Relaxed structures from a DFT study of one Sb atom on free-standing pristine monolayer InSe

They can include metastable forms and reference structures, such as a clean host or a free molecule. Learned potentials proposed many of the starting structures, and made any amorphous part.

A slab (In32SbSe32, net moment 1 μB), relaxed in r2SCAN+rVV10:
65
Lattice="16.0297 0 0 -8.0149 13.8821 0 0 0 19" pbc="T T F"
Se 13.974 1.14 5.724
Se 5.994 1.157 5.742
Se 9.98 1.154 5.736
Se 3.984 4.638 5.743
Se 7.991 4.63 5.749
Se 12.005 4.635 5.743
Se -0.022 4.651 5.724
Se -2.024 8.104 5.746
Se 5.973 8.092 5.735
Se 10.002 8.104 5.743
Se -4.013 11.563 5.724
Se 7.96 11.556 5.724
Se 1.976 1.157 5.791
Se 1.983 8.103 5.759
Se -0.02 11.573 5.759
Se 3.998 11.58 5.789
In -0.073 2.331 6.966
In 4.002 2.327 7.025
In 7.994 2.317 7.024
In 11.98 2.316 7.025
In -2.027 5.792 7.021
In 1.983 5.786 7.024
In 5.988 5.791 7.024
In 9.999 5.79 7.016
In 7.98 9.241 7.025
In -4.027 9.256 7.021
In -0.024 9.258 7.03
In 3.991 9.252 7.036
In -6.048 12.677 6.966
In -2.027 12.732 7.024
In 1.979 12.737 7.035
In 6.006 12.739 7.062
In -0.173 2.384 9.741
In -6.052 12.566 9.741
In 8.021 2.322 9.812
In 12.037 2.302 9.822
In 4.104 2.387 9.824
In -2.025 5.802 9.811
In 1.99 5.787 9.813
In 6.006 5.812 9.812
In 10.006 5.794 9.799
In -4.018 9.254 9.812
In -0.015 9.263 9.817
In 3.998 9.26 9.82
In 7.997 9.302 9.822
In -2.023 12.738 9.813
In 1.989 12.74 9.82
In 6.028 12.751 9.866
Se 1.931 1.132 10.854
Se 6.03 1.159 11.115
Se 10.013 1.169 11.094
Se -0.02 4.633 11.095
Se 8.003 4.638 11.081
Se 12.004 4.636 11.073
Se 4.004 4.669 11.115
Se -2.019 8.106 11.096
Se 1.988 8.1 11.088
Se 6.005 8.113 11.094
Se 10.002 8.104 11.072
Se -4.027 11.575 11.094
Se -0.02 11.58 11.088
Se 3.996 11.579 11.089
Se 14.03 1.17 11.174
Se 8.013 11.593 11.176
Sb 1.153 0.686 13.276

A slab (In32SbSe32, net moment 1 μB), relaxed in r2SCAN+rVV10:
65
Lattice="16.0297 0 0 -8.0149 13.8821 0 0 0 19" pbc="T T F"
Se 6.011 1.145 5.736
Se 10.016 1.145 5.736
Se 2 1.186 5.722
Se 14.028 1.189 5.718
Se 4.008 4.639 5.73
Se 8.013 4.625 5.744
Se 12.019 4.641 5.73
Se 6.003 8.09 5.737
Se 10.023 8.09 5.738
Se -3.995 11.554 5.722
Se -0.002 11.559 5.74
Se 3.989 11.553 5.718
Se -0.001 4.607 5.784
Se -2.006 8.09 5.755
Se 2.003 8.09 5.755
Se 8.014 11.57 5.788
In 4.016 2.326 7.02
In 8.014 2.304 7.009
In 12.011 2.327 7.019
In -2.014 5.777 7.03
In 2.012 5.776 7.03
In 6.007 5.778 7.02
In 10.019 5.778 7.02
In -4.012 9.25 7.02
In -0.001 9.25 7.025
In 8.013 9.228 7.02
In 4.009 9.25 7.019
In -2.001 12.719 7.015
In 1.998 12.719 7.015
In -5.977 12.758 6.967
In 5.972 12.759 6.96
In -0.001 2.289 7.057
In -5.882 12.817 9.744
In 5.879 12.819 9.736
In 3.973 2.285 9.817
In 8.013 2.297 9.793
In 12.054 2.284 9.815
In -2.011 5.766 9.815
In 2.009 5.766 9.815
In 5.999 5.752 9.808
In 10.028 5.752 9.807
In 8.014 9.112 9.82
In -4.014 9.242 9.809
In -0.001 9.241 9.811
In 4.013 9.244 9.809
In -1.993 12.713 9.805
In 1.994 12.712 9.805
In -0.001 2.264 9.861
Se 8.012 11.622 10.854
Se 6.012 1.146 11.067
Se 10.016 1.146 11.066
Se -0.001 4.61 11.085
Se 4.005 4.603 11.089
Se 8.014 4.608 11.075
Se 12.022 4.603 11.088
Se -2.009 8.087 11.083
Se 2.008 8.087 11.083
Se 5.987 8.057 11.111
Se 10.041 8.057 11.111
Se -4.006 11.559 11.09
Se 0 11.556 11.089
Se 4.008 11.561 11.089
Se 1.998 1.127 11.171
Se 14.03 1.125 11.169
Sb 7.997 12.505 13.282

A slab (In32SbSe32, net moment 1 μB), relaxed in r2SCAN+rVV10:
65
Lattice="16.0297 0 0 -8.0149 13.8821 0 0 0 19" pbc="T T F"
Se 6.01 1.156 5.348
Se 10.016 1.156 5.348
Se 4.007 4.628 5.346
Se 12.019 4.629 5.346
Se -2.005 8.1 5.349
Se 2.002 8.1 5.349
Se -4.008 11.569 5.349
Se 4.005 11.569 5.348
Se 8.013 11.567 5.346
Se 1.999 1.159 5.356
Se 14.027 1.159 5.356
Se -0.002 4.625 5.356
Se 8.013 4.628 5.352
Se 6.01 8.098 5.352
Se 10.017 8.098 5.352
Se -0.002 11.569 5.351
In -0.002 2.314 6.637
In 4.008 2.316 6.623
In 8.013 2.313 6.625
In 12.019 2.316 6.623
In -2.008 5.785 6.623
In 2.005 5.785 6.623
In 6.009 5.784 6.627
In 10.018 5.784 6.627
In -4.008 9.255 6.625
In -0.001 9.255 6.626
In 4.005 9.255 6.625
In 8.013 9.256 6.627
In -6.013 12.723 6.623
In -2.006 12.726 6.626
In 2.002 12.726 6.626
In 6.01 12.723 6.623
In -0.001 2.314 9.426
In 4.009 2.313 9.41
In 8.013 2.314 9.412
In 12.017 2.314 9.41
In -2.006 5.788 9.41
In 2.003 5.788 9.41
In 6.008 5.784 9.414
In 10.019 5.784 9.413
In -4.009 9.255 9.412
In -0.002 9.255 9.412
In 4.006 9.255 9.412
In 8.013 9.257 9.413
In -6.01 12.723 9.41
In -2.006 12.726 9.412
In 2.003 12.726 9.412
In 6.007 12.723 9.41
Se 2.007 1.154 10.695
Se 6.011 1.157 10.688
Se 10.016 1.157 10.688
Se 14.02 1.154 10.694
Se -0.001 4.633 10.694
Se 4.004 4.627 10.689
Se 8.013 4.627 10.687
Se 12.023 4.627 10.689
Se -2.006 8.099 10.688
Se 2.003 8.099 10.688
Se 6.009 8.098 10.687
Se 10.017 8.098 10.687
Se -4.009 11.568 10.688
Se -0.001 11.569 10.687
Se 4.006 11.568 10.688
Se 8.013 11.571 10.689
Sb -0.004 2.315 13.654

A slab (In32SbSe32, net moment 1 μB), relaxed in r2SCAN+rVV10:
65
Lattice="16.0297 0 0 -8.0149 13.8821 0 0 0 19" pbc="T T F"
Se 6.048 1.126 6.049
Se 8.009 4.631 6.047
Se 2.004 1.135 6.119
Se 4.003 4.635 6.067
Se -1.974 8.06 6.118
Se 2.023 8.087 6.135
Se 6.002 8.099 6.067
Se 10.063 8.08 6.051
Se -3.957 11.539 6.102
Se 0.048 11.561 6.119
Se 8.034 11.578 6.12
Se 0.005 4.582 6.17
Se 4.049 11.588 6.172
Se 10.121 1.193 6.322
Se 14.009 1.167 6.26
Se 12.043 4.519 6.323
In 4.048 2.308 7.307
In 6.011 5.784 7.344
In 8.04 9.221 7.31
In 7.989 2.344 7.365
In 2.018 5.766 7.401
In 9.98 5.79 7.367
In -3.982 9.222 7.381
In 0.015 9.245 7.4
In 4.03 9.252 7.402
In -5.958 12.695 7.377
In -1.963 12.719 7.381
In 0.038 2.282 7.471
In -1.967 5.782 7.455
In 2.023 12.695 7.455
In 6.059 12.71 7.471
In 12.11 2.262 7.727
In 4.069 2.327 10.082
In 7.907 2.361 10.131
In 5.984 5.8 10.136
In 9.927 5.851 10.133
In 8.035 9.192 10.085
In -1.998 5.785 10.228
In 1.983 5.752 10.187
In -3.98 9.214 10.173
In 0.011 9.247 10.187
In 4.025 9.291 10.188
In -5.915 12.669 10.155
In -1.955 12.722 10.173
In 2.004 12.72 10.227
In 0.016 2.185 10.267
In 6.133 12.774 10.268
In 11.944 2.355 10.571
Se 2.17 1.11 11.417
Se 5.98 1.153 11.441
Se 4.011 4.605 11.419
Se 7.966 4.655 11.438
Se 2.025 8.086 11.444
Se 6.031 8.106 11.42
Se 10.008 8.124 11.443
Se 8.139 11.446 11.418
Se -3.934 11.526 11.444
Se 9.778 1.144 11.475
Se -0.009 4.564 11.477
Se 11.916 4.835 11.476
Se -1.975 8.098 11.485
Se 0.013 11.542 11.484
Se 4.058 11.61 11.478
Sb 14.993 0.603 12.478
Se 12.876 1.805 12.953

A slab (In32SbSe32, net moment 1 μB), relaxed in r2SCAN+rVV10:
65
Lattice="16.0297 0 0 -8.0149 13.8821 0 0 0 19" pbc="T T F"
Se 2.011 1.156 5.669
Se 6.01 1.155 5.665
Se 10.008 1.152 5.664
Se 0.002 4.641 5.673
Se 4.005 4.632 5.675
Se 8.016 4.632 5.674
Se 12.019 4.641 5.673
Se -2.005 8.094 5.701
Se 2.001 8.112 5.664
Se 6.01 8.114 5.674
Se 10.019 8.112 5.663
Se -4.016 11.578 5.708
Se 0.003 11.577 5.708
Se 3.993 11.583 5.678
Se 8.024 11.583 5.682
Se 14.029 1.19 5.856
In 4.012 2.314 6.945
In 8.009 2.313 6.943
In 2.004 5.803 6.944
In 6.01 5.794 6.942
In 10.017 5.803 6.943
In 4 9.264 6.947
In 8.02 9.263 6.948
In 0.08 2.363 7.011
In 11.943 2.359 7
In -2.004 5.773 6.968
In -4.014 9.255 6.964
In 0.003 9.254 6.965
In -6.018 12.746 6.982
In -2.006 12.738 6.969
In 2.007 12.743 6.981
In 6.008 12.686 6.976
In 4.046 2.315 9.733
In 7.979 2.314 9.731
In 2.021 5.823 9.73
In 6.011 5.795 9.725
In 10.001 5.822 9.729
In -4.011 9.249 9.748
In 0.001 9.248 9.749
In 3.988 9.244 9.734
In 8.033 9.243 9.735
In 0.231 2.401 9.793
In 11.79 2.39 9.778
In -2.004 5.761 9.759
In 6.001 12.515 9.756
In -6.012 12.74 9.775
In -2.007 12.733 9.753
In 1.999 12.737 9.776
Sb 14.026 1.201 10.94
Se 6.013 1.158 11.037
Se 4.013 4.636 10.997
Se 8.009 4.635 10.996
Se -2.006 8.088 11.014
Se 2.006 8.109 11.036
Se 6.01 8.105 10.999
Se 10.016 8.106 11.037
Se -4.003 11.561 11.022
Se -0.011 11.56 11.022
Se 2.124 1.147 11.099
Se 9.901 1.145 11.097
Se 0.047 4.705 11.06
Se 11.977 4.693 11.052
Se 3.961 11.515 11.071
Se 8.051 11.519 11.065
Se 13.996 0.776 13.337

A slab (In32SbSe32, net moment 1 μB), relaxed in r2SCAN+rVV10:
65
Lattice="16.0297 0 0 -8.0149 13.8821 0 0 0 19" pbc="T T F"
Se 8.231 11.444 6.311
Se 13.997 1.417 6.403
Se 3.765 11.463 6.402
Se 6.002 1.159 6.814
Se 4.019 4.62 6.8
Se 8.009 4.633 6.815
Se -1.976 8.081 6.783
Se 10.049 8.09 6.835
Se -3.992 11.546 6.838
Se 1.964 1.11 6.932
Se 10.031 1.15 6.902
Se 0.012 4.598 6.892
Se 12.02 4.618 6.881
Se 2.035 8.1 6.889
Se 6.032 8.154 6.93
Se 0.005 11.575 6.88
In 5.96 12.753 6.968
In -0.12 2.229 8.086
In 4.011 2.317 8.106
In 7.987 2.329 8.11
In 12.106 2.268 8.09
In -1.995 5.805 8.113
In 2.038 5.764 8.116
In 6.008 5.779 8.107
In 10.002 5.794 8.112
In -3.964 9.23 8.097
In -0.013 9.236 8.11
In 4.02 9.399 8.084
In 8.071 9.405 8.068
In -6.121 12.601 8.073
In -2.024 12.735 8.11
In 2.083 12.676 8.089
Sb 6.735 12.3 9.505
In -0.12 2.232 10.907
In 4.01 2.319 10.888
In 7.987 2.329 10.893
In 12.101 2.271 10.912
In -1.993 5.803 10.892
In 2.036 5.764 10.884
In 6.009 5.778 10.888
In 10.001 5.792 10.885
In -3.962 9.226 10.887
In -0.013 9.236 10.89
In 4.018 9.4 10.905
In 8.071 9.416 10.918
In -6.122 12.595 10.924
In -2.018 12.735 10.883
In 2.081 12.677 10.911
In 5.954 12.76 12.039
Se 1.963 1.105 12.057
Se 10.029 1.15 12.102
Se 0.013 4.597 12.112
Se 12.018 4.62 12.122
Se 2.036 8.1 12.109
Se 6.035 8.158 12.055
Se -3.991 11.544 12.149
Se 0.005 11.574 12.122
Se 6.001 1.157 12.184
Se 4.019 4.62 12.196
Se 8.008 4.635 12.185
Se -1.979 8.084 12.214
Se 10.046 8.095 12.151
Se 13.998 1.424 12.596
Se 3.764 11.459 12.595
Se 8.227 11.444 12.689

A slab (In32SbSe32, net moment 1 μB), relaxed in r2SCAN+rVV10:
65
Lattice="16.0297 0 0 -8.0149 13.8821 0 0 0 19" pbc="T T F"
Se 13.975 1.872 6.34
In 5.559 13.056 6.277
Se 3.545 11.307 6.55
Se 6.001 1.16 7.031
Se 10.026 1.15 6.989
Se 4.007 4.63 7.042
Se 0.036 4.658 7.026
Se 8.008 4.657 7.044
Se 11.967 4.776 7.019
Se -2.022 8.127 7.028
Se -0.068 11.577 7.04
Se 2.011 1.093 7.092
Se 2.012 8.07 7.083
Se 6.062 8.117 7.129
Se 9.977 8.177 7.126
Se -3.994 11.554 7.063
Se 7.999 11.547 7.42
In 12.092 2.375 8.109
In -0.12 2.21 8.203
In 2.033 12.677 8.204
In 4.008 2.327 8.321
In 8.017 2.321 8.276
In -1.968 5.803 8.277
In 1.996 5.762 8.344
In 5.992 5.762 8.347
In 9.986 5.836 8.346
In -0.007 9.256 8.298
In 4.012 9.337 8.263
In -2.016 12.742 8.335
In -3.987 9.262 8.374
In -5.882 12.728 8.464
In 8.012 9.148 8.568
Sb 6.625 13.207 8.948
In 12.123 2.242 10.92
In -0.013 2.355 11.006
In 2.1 12.679 11.002
In 4.027 2.305 11.109
In 8.031 2.302 11.06
In 6.018 5.745 11.136
In -1.959 5.79 11.063
In 2.026 5.754 11.119
In 10.039 5.752 11.12
In 0.013 9.24 11.079
In 4.034 9.266 11.071
In -1.979 12.725 11.114
In -3.968 9.245 11.168
In -5.978 12.685 11.242
In 8.076 9.184 11.34
In 6.145 12.539 11.578
Se 10.1 1.136 12.215
Se 1.974 1.189 12.344
Se 12.074 4.531 12.26
Se 2.035 8.099 12.338
Se 0.078 11.58 12.309
Se 6.047 1.159 12.379
Se 14.051 1.176 12.383
Se 0.007 4.631 12.385
Se 4.021 4.598 12.418
Se 8.038 4.587 12.39
Se -1.956 8.076 12.4
Se 5.966 8.057 12.432
Se 10.121 8.01 12.494
Se 3.95 11.491 12.502
Se -3.92 11.551 12.465
Se 8.218 11.439 12.723

A slab (In32SbSe32, net moment 1 μB), relaxed in r2SCAN+rVV10:
65
Lattice="16.0297 0 0 -8.0149 13.8821 0 0 0 19" pbc="T T F"
Se 0.014 5.02 6.426
Se 2.003 1.063 6.884
Se 13.959 1.058 6.884
Se 12.026 4.592 6.932
Se -2.029 8.217 6.908
Se 2.017 8.229 6.899
Se 5.976 1.157 7.001
Se 10.013 1.16 7.022
Se 3.964 4.604 7.008
Se 7.996 4.601 6.958
Se 5.985 8.074 6.987
Se 10.005 8.071 6.957
Se -4.056 11.597 6.986
Se -0.018 11.634 6.982
Se 4.011 11.595 6.993
Se 7.991 11.534 7.109
In -0.05 2.616 7.552
In -1.943 5.835 8.035
In 1.931 5.869 8.122
In 12.063 2.295 8.237
In 10.017 5.749 8.217
In 5.997 5.753 8.249
In -4.044 9.275 8.232
In 0 9.308 8.215
In 3.912 2.274 8.257
In 7.983 2.304 8.267
In 8.004 9.169 8.286
In 4.002 9.281 8.257
In -2.046 12.73 8.27
In 2.003 12.724 8.284
In -6.036 12.715 8.35
In 5.988 12.706 8.357
In 0.773 3.397 10.065
In -1.949 5.8 10.841
Sb -0.016 0.925 10.955
In 12.095 2.257 11.028
In 6.011 5.712 11.031
In 10.04 5.696 11.003
In 2.042 6.051 10.974
In -4 9.171 11.012
In -0.011 9.313 11.009
In 4.011 9.25 11.05
In 3.782 2.296 11.052
In 7.968 2.277 11.05
In 8.011 9.069 11.064
In -5.947 12.438 11.147
In -2.056 12.72 11.058
In 2.004 12.7 11.074
In 5.938 12.496 11.155
Se 12.13 4.61 12.199
Se 3.925 4.659 12.247
Se 0.042 4.768 12.179
Se -1.976 8.045 12.227
Se 5.899 1.178 12.287
Se 10.035 1.162 12.294
Se 8.027 4.588 12.318
Se 5.966 8.003 12.332
Se 10.057 7.979 12.316
Se -0.036 11.603 12.329
Se 1.986 8.241 12.378
Se 7.998 11.337 12.382
Se -3.907 11.395 12.413
Se 3.904 11.472 12.449
Se 13.924 0.97 12.517
Se 2.065 0.838 12.574

A slab (In32SbSe32, net moment 1 μB), relaxed in r2SCAN+rVV10:
65
Lattice="16.0297 0 0 -8.0149 13.8821 0 0 0 19" pbc="T T F"
Se 2.428 1.046 6.32
Se 0.005 4.837 6.494
Se 6.238 1.107 6.691
Se 4.12 4.693 6.705
Se 2.026 8.159 6.716
Se -3.972 11.506 6.702
Se 3.903 11.509 6.738
Se 8.088 4.617 6.811
Se -2.017 8.041 6.825
Se 6.035 8.139 6.783
Se 10.026 8.08 6.797
Se 0.008 11.542 6.782
Se 10.115 1.138 6.906
Se 12.035 4.526 6.944
Se 7.933 11.62 6.897
Se 14.018 1.141 7.237
In 1.169 2.882 7.817
In 4.216 2.282 7.858
In 2.041 5.84 7.939
In -5.951 12.831 7.92
In 6.088 5.821 8.036
In 0.001 9.227 8.043
In -2.012 12.697 8.01
In 8.088 2.308 8.105
In -1.924 5.705 8.069
In 10.045 5.798 8.125
In 3.999 9.236 8.068
In -4.005 9.258 8.063
In 8.043 9.263 8.077
In 1.976 12.679 8.122
In 5.801 12.524 8.215
In 11.954 2.305 8.38
Sb -0.284 1.049 9.195
In 3.935 2.315 10.651
In 1.954 5.764 10.739
In -6.007 12.726 10.722
In 6.013 5.797 10.817
In -0.031 9.236 10.828
In -4.058 9.27 10.846
In -2.059 12.713 10.803
In 7.94 2.3 10.883
In -2.039 5.774 10.863
In 9.99 5.791 10.911
In 3.961 9.236 10.862
In 7.992 9.242 10.859
In 1.95 12.68 10.922
In 5.885 12.716 11.033
In 11.915 2.254 11.163
In -0.366 2.345 11.614
Se 3.964 4.597 11.976
Se 1.985 1.163 12.053
Se 5.883 1.154 12.056
Se 1.956 8.045 12.095
Se -2.049 8.099 12.099
Se 5.979 8.09 12.128
Se -0.091 11.534 12.122
Se -4.047 11.58 12.109
Se 8.034 11.591 12.07
Se 7.97 4.622 12.151
Se 12.003 4.669 12.227
Se 9.99 8.112 12.166
Se 9.836 1.087 12.261
Se -0.021 4.8 12.292
Se 3.883 11.468 12.258
Se 13.688 0.977 12.68

A slab (In32SbSe32, net moment 1 μB), relaxed in r2SCAN+rVV10:
65
Lattice="16.0297 0 0 -8.0149 13.8821 0 0 0 19" pbc="T T F"
Se 2.336 1.346 6.001
Se 13.896 1.062 6.633
Se 7.867 11.504 6.63
Se 0.001 4.709 6.749
Se -3.931 11.525 6.738
Se 8.018 4.63 6.809
Se 12.01 4.611 6.85
Se 1.989 8.087 6.837
Se 9.997 8.096 6.848
Se 3.96 11.541 6.793
Se -0.014 11.56 6.836
Se 6.017 1.163 6.894
Se 10.033 1.153 6.883
Se 4.015 4.63 6.895
Se -2.026 8.083 6.878
Se 6.014 8.113 6.883
In 0.183 2.168 7.334
In -6.04 12.95 7.338
In 3.884 2.242 8.059
In 8.031 2.338 8.124
In 12.082 2.287 8.112
In -2.017 5.748 8.118
In 1.999 5.79 8.12
In 6.04 5.788 8.125
In 10 5.775 8.116
In -4.043 9.262 8.113
In -0.003 9.253 8.119
In 3.981 9.275 8.118
In 8.02 9.323 8.11
In -2.001 12.717 8.116
In 2.008 12.694 8.119
In 5.996 12.716 8.116
Sb 0.648 0.375 9.495
In 8.027 2.337 10.895
In 12.077 2.284 10.914
In -2.021 5.75 10.898
In 1.994 5.785 10.898
In 6.035 5.786 10.896
In 9.998 5.774 10.903
In -4.048 9.261 10.894
In -0.006 9.252 10.902
In 3.975 9.268 10.907
In 8.016 9.32 10.912
In -2.008 12.72 10.893
In 1.998 12.692 10.908
In 5.963 12.699 10.929
In 3.878 2.242 10.953
In 0.166 2.164 11.658
In -6.061 12.953 11.662
Se 6.01 1.163 12.12
Se 10.025 1.153 12.141
Se 4.011 4.627 12.123
Se -2.033 8.085 12.137
Se 6.011 8.11 12.14
Se 8.015 4.63 12.21
Se 12.008 4.612 12.171
Se 1.981 8.081 12.185
Se 9.998 8.097 12.168
Se 3.935 11.528 12.247
Se -0.029 11.56 12.183
Se -0.005 4.705 12.264
Se -3.947 11.532 12.257
Se 13.889 1.057 12.395
Se 7.861 11.503 12.393
Se 2.32 1.345 12.999

A slab (In32SbSe32, net moment 1 μB), relaxed in r2SCAN+rVV10:
65
Lattice="16.0297 0 0 -8.0149 13.8821 0 0 0 19" pbc="T T F"
Se 9.959 1.184 6.098
Se 7.959 4.654 6.139
Se 12.021 4.675 6.092
Se -0.008 11.566 6.127
Se 5.955 1.186 6.151
Se 0.001 4.62 6.202
Se 3.987 4.625 6.226
Se -1.999 8.105 6.183
Se 2.016 8.111 6.198
Se 9.987 8.157 6.245
Se 1.97 1.102 6.316
Se 14.007 1.155 6.25
Se 6.03 8.135 6.269
Se -4.052 11.586 6.27
Se 4.038 11.605 6.251
Se 7.975 11.601 6.331
In 7.971 2.337 7.412
In 11.947 2.365 7.368
In -2.019 5.783 7.449
In 9.997 5.775 7.383
In -1.982 12.756 7.418
In 1.968 12.767 7.407
In -0.028 2.332 7.523
In 3.987 2.313 7.512
In 1.988 5.8 7.487
In 5.992 5.794 7.492
In -3.986 9.249 7.495
In 0.003 9.276 7.454
In 3.994 9.279 7.503
In 8.007 9.291 7.584
In -6.041 12.688 7.627
In 5.98 12.77 7.623
In 11.863 2.441 10.134
In 7.943 2.346 10.203
In 10.011 5.73 10.152
In -2.008 5.766 10.242
In 0.029 9.274 10.245
In -1.897 12.76 10.188
In 1.962 12.778 10.182
In -0.053 2.325 10.3
In 3.95 2.284 10.302
In 1.993 5.801 10.271
In 5.983 5.803 10.281
In -3.927 9.222 10.273
In 3.997 9.298 10.28
In 8.083 9.185 10.386
In -5.91 12.6 10.433
In 5.993 12.834 10.424
Se 5.995 1.158 11.523
Se 9.951 1.206 11.465
Se 13.821 1.423 11.497
Se -0.001 4.645 11.55
Se 3.984 4.62 11.548
Se 8.008 4.644 11.498
Se 11.979 4.671 11.502
Se 10.136 7.952 11.504
Se -1.935 8.067 11.532
Se 2.011 8.111 11.545
Se -3.763 11.542 11.532
Se 0.037 11.589 11.511
Se 3.88 11.615 11.515
Se 1.929 1.1 11.589
Se 5.99 8.122 11.582
Se 8.969 10.926 12.185
Sb 7.216 12.658 12.908

A slab (In32SbSe32, net moment 1 μB), relaxed in r2SCAN+rVV10:
65
Lattice="16.0297 0 0 -8.0149 13.8821 0 0 0 19" pbc="T T F"
Se 6.025 1.163 5.443
Se 10.027 1.162 5.441
Se 4.018 4.643 5.444
Se 8.027 4.638 5.445
Se 12.037 4.645 5.442
Se 6.019 8.109 5.443
Se 10.035 8.11 5.443
Se 2.014 1.166 5.459
Se 14.04 1.167 5.461
Se 0.012 4.633 5.461
Se -1.989 8.108 5.457
Se 2.015 8.109 5.457
Se -3.997 11.58 5.459
Se 0.014 11.578 5.456
Se 4.024 11.581 5.461
Se 8.028 11.584 5.46
In 0.013 2.321 6.739
In 4.026 2.328 6.718
In 8.028 2.323 6.719
In 12.025 2.33 6.714
In -1.992 5.794 6.732
In 2.017 5.793 6.73
In 6.023 5.796 6.72
In 10.031 5.796 6.719
In -3.996 9.264 6.73
In 0.013 9.266 6.733
In 4.022 9.264 6.73
In 8.027 9.259 6.718
In -5.998 12.737 6.737
In -1.991 12.737 6.729
In 2.017 12.738 6.731
In 6.025 12.737 6.739
In 0.012 2.324 9.527
In 4.022 2.326 9.504
In 8.027 2.324 9.506
In 12.027 2.328 9.5
In -1.993 5.793 9.518
In 2.015 5.793 9.517
In 6.022 5.795 9.506
In 10.03 5.796 9.506
In -3.997 9.264 9.516
In 0.012 9.265 9.519
In 4.021 9.264 9.517
In 8.026 9.26 9.503
In -5.997 12.734 9.525
In -1.992 12.736 9.516
In 2.016 12.738 9.518
In 6.023 12.735 9.527
Se 2.023 1.169 10.802
Se 6.024 1.171 10.784
Se 10.029 1.172 10.786
Se 14.028 1.173 10.8
Se 0.011 4.638 10.798
Se 4.023 4.637 10.785
Se 8.026 4.638 10.78
Se 12.029 4.637 10.785
Se -1.993 8.107 10.792
Se 2.016 8.107 10.792
Se 6.026 8.106 10.786
Se 10.027 8.106 10.785
Se -3.994 11.577 10.797
Se 0.012 11.58 10.792
Se 4.018 11.578 10.797
Se 8.028 11.571 10.8
Sb -0.011 0.026 13.559

A slab (In32SbSe32, net moment 1 μB), relaxed in r2SCAN+rVV10:
65
Lattice="16.0297 0 0 -8.0149 13.8821 0 0 0 19" pbc="T T F"
Se 6.052 1.127 6.079
Se 4.063 4.659 6.084
Se 8.069 4.654 6.127
Se 2.005 8.102 6.112
Se 6.064 8.126 6.141
Se 10.084 1.148 6.238
Se 2.004 1.172 6.245
Se -1.998 8.074 6.187
Se 10.028 8.109 6.217
Se -4.014 11.566 6.189
Se 0.006 11.553 6.176
Se 14.074 1.17 6.324
Se 0.018 4.576 6.251
Se 12.048 4.584 6.26
Se 4.044 11.594 6.259
Se 7.984 11.619 6.296
In 4.088 2.347 7.356
In 8.015 2.331 7.373
In 2.064 5.791 7.394
In 6.055 5.803 7.399
In 0.018 9.233 7.446
In 4.022 9.215 7.406
In -1.997 12.733 7.436
In -1.977 5.779 7.496
In 10.039 5.786 7.481
In -3.984 9.255 7.474
In 8.025 9.27 7.499
In -5.983 12.735 7.508
In 1.988 12.702 7.489
In 0.049 2.311 7.628
In 12.057 2.294 7.576
In 5.997 12.761 7.614
In 7.967 2.339 10.142
In 4.189 2.38 10.122
In 2.081 5.795 10.169
In 6.077 5.821 10.189
In 3.985 9.14 10.176
In 0.004 9.211 10.237
In -2.016 12.73 10.229
In -1.96 5.767 10.273
In 10.052 5.789 10.27
In -3.987 9.25 10.258
In 8.019 9.312 10.288
In 1.937 12.667 10.267
In -5.974 12.758 10.285
In 0.097 2.276 10.431
In 11.926 2.281 10.377
In 5.858 12.683 10.42
Se 9.83 1.125 11.497
Se 2.33 1.192 11.487
Se 6.063 1.164 11.489
Se 8.034 4.618 11.487
Se 0.113 4.722 11.504
Se 4.087 4.655 11.453
Se -1.998 8.08 11.536
Se 2.007 8.052 11.504
Se 6.022 8.103 11.508
Se 10.026 8.114 11.533
Se 3.866 11.362 11.524
Se -0.06 11.517 11.522
Se -3.992 11.554 11.536
Se 12.057 4.625 11.575
Se 8.008 11.651 11.58
Se 12.995 0.635 12.169
Sb -0.683 1.331 12.921

A slab (In32SbSe32, net moment 1 μB), relaxed in r2SCAN+rVV10:
65
Lattice="16.0297 0 0 -8.0149 13.8821 0 0 0 19" pbc="T T F"
Se 14 1.404 6.378
Se 8.219 11.42 6.379
Se 3.795 11.444 6.476
Se 6.004 1.155 6.814
Se 0.001 4.65 6.817
Se 4.004 4.62 6.814
Se 8.005 4.62 6.809
Se -1.999 8.099 6.79
Se -3.984 11.554 6.816
Se 10.039 1.148 6.896
Se 12.024 4.619 6.89
Se 2.016 8.096 6.875
Se 6.016 8.118 6.897
Se 10.013 8.102 6.89
Se 0.007 11.577 6.875
Se 1.949 1.124 6.964
In 5.985 12.707 7.013
In -0.134 2.296 8.092
In 4.013 2.316 8.112
In 7.993 2.318 8.107
In 12.131 2.253 8.082
In -1.982 5.812 8.107
In 2.002 5.759 8.11
In 6.006 5.761 8.107
In 9.996 5.77 8.116
In -0.022 9.241 8.108
In -3.972 9.257 8.107
In 4.007 9.328 8.094
In 8.018 9.377 8.084
In -6.089 12.615 8.09
In -2.025 12.734 8.111
In 2.069 12.686 8.095
Sb 6.884 13.228 9.496
In -0.13 2.309 10.916
In 4.014 2.316 10.89
In 7.995 2.319 10.891
In 12.133 2.254 10.915
In -1.982 5.814 10.893
In 2.005 5.762 10.889
In 6.007 5.762 10.891
In 9.997 5.771 10.882
In -0.021 9.241 10.891
In -3.97 9.258 10.894
In 4.01 9.331 10.903
In 8.019 9.378 10.917
In -6.082 12.614 10.915
In -2.022 12.734 10.89
In 2.072 12.687 10.903
Se 1.95 1.125 12.04
In 5.992 12.714 11.983
Se 10.041 1.149 12.101
Se 12.025 4.619 12.109
Se 2.019 8.1 12.123
Se 6.017 8.119 12.102
Se 10.014 8.102 12.109
Se 0.01 11.578 12.124
Se 6.006 1.156 12.186
Se 4.006 4.621 12.186
Se 8.007 4.621 12.188
Se 0.003 4.659 12.188
Se -1.997 8.1 12.211
Se -3.979 11.554 12.188
Se 3.802 11.448 12.519
Se 14.002 1.408 12.622
Se 8.22 11.421 12.621
